Relaxed structures from a DFT study of these cases:
- bis(ethylcyclopentadienyl)ruthenium adsorbed on a full inhibitor layer of 1,2,4-triazole (bound by triazole → C2H2N3* + ½ H2; 5.6 per nm²) on bare TiN(100)
- the reaction Ru(EtCp)2 → C14H17Ru* + H* (by C-H scission, on the surface's metal atoms; Ru(EtCp)2 = bis(ethylcyclopentadienyl)ruthenium) at a full inhibitor layer of 1,2,4-triazole (bound by triazole → C2H2N3* + ½ H2; 5.6 per nm²) on bare TiN(100)
- the reaction [C2H2N3]* + Ru(EtCp)2 → EtCp* + [C2H2N3]Ru(EtCp)* (Ru(EtCp)2 = bis(ethylcyclopentadienyl)ruthenium) at a full inhibitor layer of 1,2,4-triazole (bound by triazole → C2H2N3* + ½ H2; 5.6 per nm²) on bare TiN(100)
- bis(ethylcyclopentadienyl)ruthenium adsorbed on a full inhibitor layer of 1,2,4-triazole (bound by triazole → C2H2N3* + ½ H2; 5.6 per nm²), less one molecule per cell, on bare TiN(100)
- the reaction [C2H2N3]* + Ru(EtCp)2 → EtCp* + [C2H2N3]Ru(EtCp)* (Ru(EtCp)2 = bis(ethylcyclopentadienyl)ruthenium) at a full inhibitor layer of 1,2,4-triazole (bound by triazole → C2H2N3* + ½ H2; 5.6 per nm²), less one molecule per cell, on bare TiN(100)

They can include metastable forms and reference structures, such as a clean host or a free molecule. Learned potentials proposed many of the starting structures, and made any amorphous part.

A slab (C32H36N107RuTi80), relaxed in r2SCAN+rVV10 with the first 80 atoms held:
256
Lattice="13.3585 0 0 0 13.3585 0 0 0 30" pbc="T T F"
N 0 0 6
N 6.679 0 6
Ti 4.676 0.668 6
Ti 11.355 0.668 6
N 2.672 1.336 6
N 9.351 1.336 6
Ti 0.668 2.004 6
Ti 7.347 2.004 6
N 5.343 2.672 6
N 12.023 2.672 6
Ti 3.34 3.34 6
Ti 10.019 3.34 6
N 1.336 4.008 6
N 8.015 4.008 6
Ti 6.011 4.676 6
Ti 12.691 4.676 6
N 4.008 5.343 6
N 10.687 5.343 6
Ti 2.004 6.011 6
Ti 8.683 6.011 6
N 0 6.679 6
N 6.679 6.679 6
Ti 4.676 7.347 6
Ti 11.355 7.347 6
N 2.672 8.015 6
N 9.351 8.015 6
Ti 0.668 8.683 6
Ti 7.347 8.683 6
N 5.343 9.351 6
N 12.023 9.351 6
Ti 3.34 10.019 6
Ti 10.019 10.019 6
N 1.336 10.687 6
N 8.015 10.687 6
Ti 6.011 11.355 6
Ti 12.691 11.355 6
N 4.008 12.023 6
N 10.687 12.023 6
Ti 2.004 12.691 6
Ti 8.683 12.691 6
Ti 0 0 8.112
Ti 6.679 0 8.112
N 4.676 0.668 8.112
N 11.355 0.668 8.112
Ti 2.672 1.336 8.112
Ti 9.351 1.336 8.112
N 0.668 2.004 8.112
N 7.347 2.004 8.112
Ti 5.343 2.672 8.112
Ti 12.023 2.672 8.112
N 3.34 3.34 8.112
N 10.019 3.34 8.112
Ti 1.336 4.008 8.112
Ti 8.015 4.008 8.112
N 6.011 4.676 8.112
N 12.691 4.676 8.112
Ti 4.008 5.343 8.112
Ti 10.687 5.343 8.112
N 2.004 6.011 8.112
N 8.683 6.011 8.112
Ti 0 6.679 8.112
Ti 6.679 6.679 8.112
N 4.676 7.347 8.112
N 11.355 7.347 8.112
Ti 2.672 8.015 8.112
Ti 9.351 8.015 8.112
N 0.668 8.683 8.112
N 7.347 8.683 8.112
Ti 5.343 9.351 8.112
Ti 12.023 9.351 8.112
N 3.34 10.019 8.112
N 10.019 10.019 8.112
Ti 1.336 10.687 8.112
Ti 8.015 10.687 8.112
N 6.011 11.355 8.112
N 12.691 11.355 8.112
Ti 4.008 12.023 8.112
Ti 10.687 12.023 8.112
N 2.004 12.691 8.112
N 8.683 12.691 8.112
Ti 4.668 0.666 10.237
Ti 11.349 0.671 10.217
Ti 0.676 2.011 10.223
Ti 7.355 1.992 10.236
Ti 3.361 3.35 10.225
Ti 6.027 4.676 10.222
Ti 12.69 4.669 10.241
N 4.008 5.345 10.248
Ti 1.99 5.994 10.24
Ti 4.68 7.325 10.192
N 2.664 8.02 10.238
Ti 0.643 8.684 10.224
Ti 7.364 8.666 10.214
N 5.334 9.354 10.229
Ti 10.029 10.02 10.233
Ti 3.309 10.057 10.242
Ti 6.015 11.368 10.216
Ti 12.697 11.368 10.234
Ti 8.668 12.68 10.227
N 0.005 0.005 10.251
N 6.672 0 10.256
N 2.677 1.34 10.256
N 9.35 1.335 10.256
N 5.355 2.669 10.258
N 12.022 2.673 10.257
Ti 10.021 3.346 10.259
N 1.345 4.006 10.261
N 8.025 4.003 10.266
N 10.691 5.342 10.283
Ti 8.692 6.005 10.266
N 6.687 6.674 10.251
N 13.353 6.675 10.257
Ti 11.346 7.344 10.252
N 9.354 8.012 10.265
N 12.02 9.355 10.255
N 1.325 10.692 10.27
N 8.015 10.676 10.252
N 4.005 12.028 10.266
N 10.681 12.024 10.254
Ti 2.007 12.692 10.255
N 11.343 0.665 12.2
N 0.687 2.008 12.206
N 6.015 4.689 12.215
N 4.646 7.395 12.219
Ti 2.663 8.021 12.222
Ti 5.323 9.35 12.202
N 4.661 0.709 12.295
N 7.367 1.952 12.288
N 3.404 3.375 12.27
N 12.723 4.628 12.294
N 11.337 7.391 12.31
N 0.677 8.647 12.275
N 7.296 8.655 12.256
N 10.046 10.047 12.301
N 6.025 11.306 12.268
N 12.666 11.408 12.286
N 8.628 12.651 12.273
Ti 0.006 0.011 12.373
Ti 2.688 1.346 12.375
Ti 9.345 1.324 12.378
Ti 5.373 2.685 12.382
Ti 12.028 2.661 12.384
N 10.03 3.326 12.437
Ti 1.365 4.002 12.387
Ti 8.036 4.009 12.388
Ti 10.703 5.347 12.414
Ti 4.013 5.361 12.365
N 2.013 6.016 12.413
N 8.679 6.014 12.445
Ti 0.01 6.671 12.369
Ti 6.669 6.674 12.37
Ti 9.341 8.016 12.385
Ti 12.022 9.366 12.365
N 3.334 10.009 12.414
Ti 1.325 10.694 12.397
Ti 8.008 10.66 12.366
Ti 3.999 12.011 12.392
Ti 10.667 12.035 12.378
N 2.001 12.702 12.435
Ti 6.658 13.333 12.374
N 9.647 0.603 14.39
N 12.997 0.702 14.36
N 12.399 1.94 14.38
N 2.412 2.069 14.386
N 6.098 3.058 14.42
N 1.783 3.292 14.416
N 7.324 3.682 14.385
N 4.651 5.84 14.381
N 12.726 6.339 14.406
N 5.872 6.475 14.389
N 8.951 8.708 14.414
N 12.689 9.714 14.393
N 8.28 9.91 14.424
N 0.577 10.297 14.441
N 4.753 12.283 14.428
N 10.243 12.721 14.406
N 5.94 12.983 14.421
N 11.503 5.713 14.478
C 13.123 0.347 15.638
C 7.588 4.017 15.646
C 4.123 6.072 15.585
C 5.967 7.042 15.596
C 9.371 0.881 15.665
C 2.647 1.755 15.661
C 12.228 2.225 15.671
C 5.738 3.065 15.706
C 1.69 3.603 15.711
C 13.104 6.549 15.667
C 9.098 8.371 15.695
C 12.337 9.511 15.661
C 8.072 10.188 15.713
C 0.865 10.391 15.74
C 4.467 12.089 15.716
C 10.262 12.356 15.689
C 6.245 13.177 15.704
C 11.261 5.591 15.784
H 3.145 0.841 15.947
H 8.483 4.552 15.921
H 3.168 5.668 15.881
H 0.671 7.049 15.92
H 6.825 7.618 15.905
H 11.4 9.055 15.937
H 0.183 12.755 15.93
H 7.126 0.35 16.021
H 8.905 1.809 15.963
H 11.79 3.153 16.005
H 9.597 7.463 15.999
H 7.559 11.079 16.043
H 10.684 11.42 16.021
H 4.806 2.653 16.055
H 1.194 4.498 16.057
H 1.779 10.82 16.117
H 3.6 11.541 16.055
H 10.372 5.117 16.168
N 4.905 6.812 16.375
N 12.663 1.264 16.49
N 2.225 2.685 16.522
N 6.64 3.644 16.508
N 8.57 9.261 16.542
N 13.258 9.92 16.538
N 5.361 12.633 16.548
N 9.723 13.265 16.508
N 12.223 6.096 16.566
H 3.087 9.169 16.93
H 5.578 9.895 17.326
H 1.821 12.881 17.557
C 3.081 9.103 18.009
H 6.135 8.531 18.269
C 5.632 9.502 18.346
H 12.797 11.821 18.354
H 0.942 8.639 18.498
C 2.062 12.672 18.59
H 4.256 13.114 18.7
C 1.959 8.777 18.833
C 4.24 9.255 18.831
H 7.467 10.536 18.816
H 12.566 0.835 19.172
C 6.458 10.439 19.216
C 3.344 12.83 19.203
H 5.998 11.428 19.256
Ru 2.71 10.743 19.418
C 13.001 12.083 19.395
C 1.115 12.259 19.581
H 11.166 13.219 19.614
C 12.236 13.352 19.78
H 12.656 11.238 19.997
C 2.423 8.731 20.182
C 3.821 9.032 20.181
H 6.544 10.059 20.236
C 3.199 12.508 20.587
H 12.397 0.238 20.832
C 1.832 12.156 20.817
H 1.819 8.526 21.053
H 4.452 9.091 21.056
H 3.989 12.51 21.323
H 1.405 11.847 21.76

A slab (C32H36N107RuTi80), relaxed in r2SCAN+rVV10 with the first 80 atoms held:
256
Lattice="13.3585 0 0 0 13.3585 0 0 0 30" pbc="T T F"
N 0 0 6
N 6.679 0 6
Ti 4.676 0.668 6
Ti 11.355 0.668 6
N 2.672 1.336 6
N 9.351 1.336 6
Ti 0.668 2.004 6
Ti 7.347 2.004 6
N 5.343 2.672 6
N 12.023 2.672 6
Ti 3.34 3.34 6
Ti 10.019 3.34 6
N 1.336 4.008 6
N 8.015 4.008 6
Ti 6.011 4.676 6
Ti 12.691 4.676 6
N 4.008 5.343 6
N 10.687 5.343 6
Ti 2.004 6.011 6
Ti 8.683 6.011 6
N 0 6.679 6
N 6.679 6.679 6
Ti 4.676 7.347 6
Ti 11.355 7.347 6
N 2.672 8.015 6
N 9.351 8.015 6
Ti 0.668 8.683 6
Ti 7.347 8.683 6
N 5.343 9.351 6
N 12.023 9.351 6
Ti 3.34 10.019 6
Ti 10.019 10.019 6
N 1.336 10.687 6
N 8.015 10.687 6
Ti 6.011 11.355 6
Ti 12.691 11.355 6
N 4.008 12.023 6
N 10.687 12.023 6
Ti 2.004 12.691 6
Ti 8.683 12.691 6
Ti 0 0 8.112
Ti 6.679 0 8.112
N 4.676 0.668 8.112
N 11.355 0.668 8.112
Ti 2.672 1.336 8.112
Ti 9.351 1.336 8.112
N 0.668 2.004 8.112
N 7.347 2.004 8.112
Ti 5.343 2.672 8.112
Ti 12.023 2.672 8.112
N 3.34 3.34 8.112
N 10.019 3.34 8.112
Ti 1.336 4.008 8.112
Ti 8.015 4.008 8.112
N 6.011 4.676 8.112
N 12.691 4.676 8.112
Ti 4.008 5.343 8.112
Ti 10.687 5.343 8.112
N 2.004 6.011 8.112
N 8.683 6.011 8.112
Ti 0 6.679 8.112
Ti 6.679 6.679 8.112
N 4.676 7.347 8.112
N 11.355 7.347 8.112
Ti 2.672 8.015 8.112
Ti 9.351 8.015 8.112
N 0.668 8.683 8.112
N 7.347 8.683 8.112
Ti 5.343 9.351 8.112
Ti 12.023 9.351 8.112
N 3.34 10.019 8.112
N 10.019 10.019 8.112
Ti 1.336 10.687 8.112
Ti 8.015 10.687 8.112
N 6.011 11.355 8.112
N 12.691 11.355 8.112
Ti 4.008 12.023 8.112
Ti 10.687 12.023 8.112
N 2.004 12.691 8.112
N 8.683 12.691 8.112
Ti 4.668 0.67 10.237
Ti 11.35 0.671 10.218
Ti 0.675 2.01 10.223
Ti 7.357 1.988 10.236
Ti 3.361 3.35 10.226
Ti 6.029 4.674 10.221
Ti 12.687 4.669 10.238
N 4.009 5.346 10.247
Ti 1.991 5.997 10.236
Ti 4.683 7.328 10.201
Ti 11.347 7.344 10.25
N 2.665 8.02 10.238
Ti 0.644 8.685 10.223
Ti 7.357 8.667 10.22
N 5.333 9.353 10.234
Ti 10.027 10.018 10.232
Ti 3.312 10.056 10.24
Ti 6.011 11.363 10.224
Ti 12.698 11.368 10.232
Ti 8.668 12.679 10.226
N 0.005 0.005 10.252
N 2.676 1.342 10.262
N 9.351 1.332 10.259
N 5.355 2.669 10.255
N 12.022 2.672 10.257
Ti 10.022 3.344 10.259
N 1.344 4.008 10.253
N 8.026 4.001 10.264
N 10.69 5.342 10.283
Ti 8.692 6.006 10.268
N 6.687 6.673 10.251
N 13.353 6.676 10.255
N 9.352 8.012 10.265
N 12.02 9.356 10.254
N 1.326 10.693 10.269
N 8.012 10.675 10.253
N 4.004 12.031 10.261
N 10.681 12.022 10.251
Ti 2.006 12.695 10.257
N 6.671 13.355 10.258
N 11.343 0.664 12.199
N 0.686 2.008 12.206
N 6.021 4.676 12.207
N 4.65 7.386 12.238
Ti 2.663 8.017 12.224
Ti 5.313 9.353 12.231
N 4.664 0.72 12.287
N 7.37 1.944 12.28
N 3.402 3.376 12.272
N 12.719 4.631 12.292
N 11.337 7.392 12.307
N 0.676 8.647 12.273
N 7.297 8.653 12.259
N 10.048 10.045 12.298
N 6.017 11.308 12.281
N 12.67 11.407 12.286
N 8.627 12.647 12.273
Ti 0.012 0.009 12.379
Ti 9.347 1.316 12.386
Ti 2.682 1.367 12.389
Ti 5.375 2.686 12.378
Ti 12.027 2.658 12.386
N 10.032 3.323 12.439
Ti 1.357 4.015 12.371
Ti 8.041 4.006 12.385
Ti 10.705 5.346 12.414
Ti 4.008 5.364 12.364
N 2.012 6.019 12.409
N 8.681 6.012 12.447
Ti 0.008 6.675 12.367
Ti 6.669 6.67 12.371
Ti 9.343 8.014 12.386
Ti 12.022 9.368 12.368
N 3.324 10.018 12.386
Ti 1.327 10.686 12.399
Ti 8.008 10.657 12.365
Ti 3.989 12.032 12.379
Ti 10.671 12.031 12.37
N 1.999 12.707 12.439
Ti 6.664 13.32 12.379
N 9.654 0.562 14.404
N 13.001 0.698 14.368
N 12.394 1.933 14.379
N 2.375 2.139 14.422
N 6.119 3.029 14.418
N 1.733 3.356 14.383
N 7.361 3.618 14.383
N 4.683 5.759 14.382
N 5.93 6.342 14.387
N 12.722 6.355 14.404
N 8.955 8.714 14.416
N 12.687 9.722 14.393
N 8.291 9.921 14.416
N 0.598 10.256 14.448
N 4.677 12.409 14.396
N 10.268 12.687 14.387
N 5.938 12.962 14.443
N 11.501 5.725 14.478
H 5.486 9.253 14.659
H 3.85 9.9 14.951
H 4.156 8.17 15.137
C 4.579 9.165 15.286
C 13.095 0.337 15.649
C 9.348 0.78 15.684
C 2.557 1.886 15.719
C 12.182 2.208 15.666
C 5.863 2.829 15.713
C 1.577 3.719 15.656
C 7.742 3.719 15.654
C 4.353 5.62 15.668
C 6.241 6.498 15.672
C 13.078 6.614 15.662
C 9.078 8.38 15.7
C 12.328 9.517 15.66
C 8.066 10.203 15.699
C 10.267 12.271 15.654
C 4.258 12.368 15.656
C 6.167 13.196 15.737
C 11.24 5.646 15.784
C 0.892 10.31 15.751
H 8.69 4.148 15.933
H 1.067 4.627 15.939
H 0.637 7.131 15.913
H 11.374 9.092 15.929
H 3.287 11.986 15.929
H 8.86 1.682 16.018
H 11.727 3.131 15.991
H 3.429 5.161 15.982
H 7.17 6.946 15.99
H 9.578 7.476 16.013
H 7.566 11.105 16.016
H 10.7 11.332 15.956
H 0.161 12.751 15.953
H 7.087 0.263 16.101
H 3.043 0.991 16.074
H 4.942 2.393 16.064
H 1.843 10.648 16.13
H 10.342 5.191 16.171
N 12.601 1.246 16.492
N 2.089 2.844 16.524
N 6.851 3.233 16.52
N 5.29 6.07 16.507
N 8.541 9.273 16.538
N 13.264 9.874 16.542
N 5.149 12.842 16.533
N 9.697 13.137 16.496
N 12.186 6.184 16.562
C 4.966 9.38 16.753
H 5.484 10.332 16.871
H 5.664 8.601 17.059
H 3.079 7.243 17.557
C 3.769 9.372 17.648
C 2.916 8.247 17.917
C 3.23 10.493 18.37
H 3.667 11.482 18.397
C 1.873 8.672 18.796
H 7.183 8.695 18.852
H 8.062 10.981 18.874
H 6.295 11.088 18.912
C 2.067 10.056 19.076
H 1.071 8.056 19.173
C 7.175 10.759 19.469
H 1.44 10.668 19.707
Ru 3.817 8.931 19.773
C 7.105 9.269 19.78
H 5.657 6.701 19.905
H 7.981 8.984 20.375
H 7.231 11.357 20.38
C 5.306 7.529 20.505
C 5.878 8.842 20.521
C 4.178 7.509 21.383
C 5.081 9.634 21.41
H 3.537 6.662 21.576
H 5.233 10.68 21.628
C 4.039 8.815 21.943
H 3.274 9.132 22.634
